ZrHfIr6 (P4/mmm)

This crystal was modelled from ZrTaIr6 (P4/mmm; itself a constructed crystal) by replacing Ta by Hf.

Method
r2SCAN: meta-GGA DFT (our DFT code), gave the structure
PBEsol: plane-wave DFT (our DFT code), relaxed for itself

Computing times, on virtual CPUs of a shared AMD EPYC server
Method | k-points | One run
r2SCAN (our DFT code) | 7×7×10 | 82 s on 1 CPU
PBEsol (our DFT code) | 7×7×10 | 53 s on 1 CPU
MN15-L (VASP) | 7×7×10 | not given
r2SCAN+SOC (VASP) | 7×7×10 | not given
HSE06 (our DFT code) | 6×6×8 | 63 s on 6 CPUs
One run is the wall time to compute the 8-atom cell from scratch, at fixed geometry with those k-points, plus any analysis of its bands, orbitals and charges, which differs between methods.

The resistivity is only the part that phonons cause in a perfect, ordered crystal, by the Boltzmann equation with harmonic phonons and no thermal expansion. In tests, half of 74 compounds measured 1.1 to 2 times r2SCAN's value, or 1.2 to 2.1 times PBEsol's, in part from their defects. A quarter measured more, carbides often several times as much, and a few about a third less than was computed. Spin-orbit coupling is left out, and can matter with Hf or Ir: in tests with Ta, W, Re, Ir and Pt, leaving it out put the resistivity 4 to 36% low. The mean over directions is the inverse of the mean conductivity, and is near a polycrystal's value.

Structure
The crystal is tetragonal (P4/mmm). Its primitive cell in extended XYZ format, in Å:
8
Lattice="5.5849 0 0 0 5.5849 0 0 0 3.9483" pbc="T T T"
Zr 0 0 0
Hf 2.792 2.792 0
Ir 0 2.792 0
Ir 2.792 0 0
Ir 1.402 1.402 1.974
Ir 4.182 4.182 1.974
Ir 4.182 1.402 1.974
Ir 1.402 4.182 1.974

Properties
Formation energy (eV/atom): r2SCAN gives −0.822, PBEsol gives −0.753
Volume per atom (Å³): r2SCAN gives 15.39, PBEsol gives 15.16
Resistivity from phonons at 300 K (mean over directions), in μΩ cm: r2SCAN gives 10.5, PBEsol gives 11.0
Bulk modulus (GPa): PBEsol gives 302

It has no band gap in r2SCAN, and the states at the Fermi level are mainly Ir d. It has none in HSE06 either.

Stability
At 0 K, r2SCAN finds no imaginary vibration in a supercell of 96 atoms.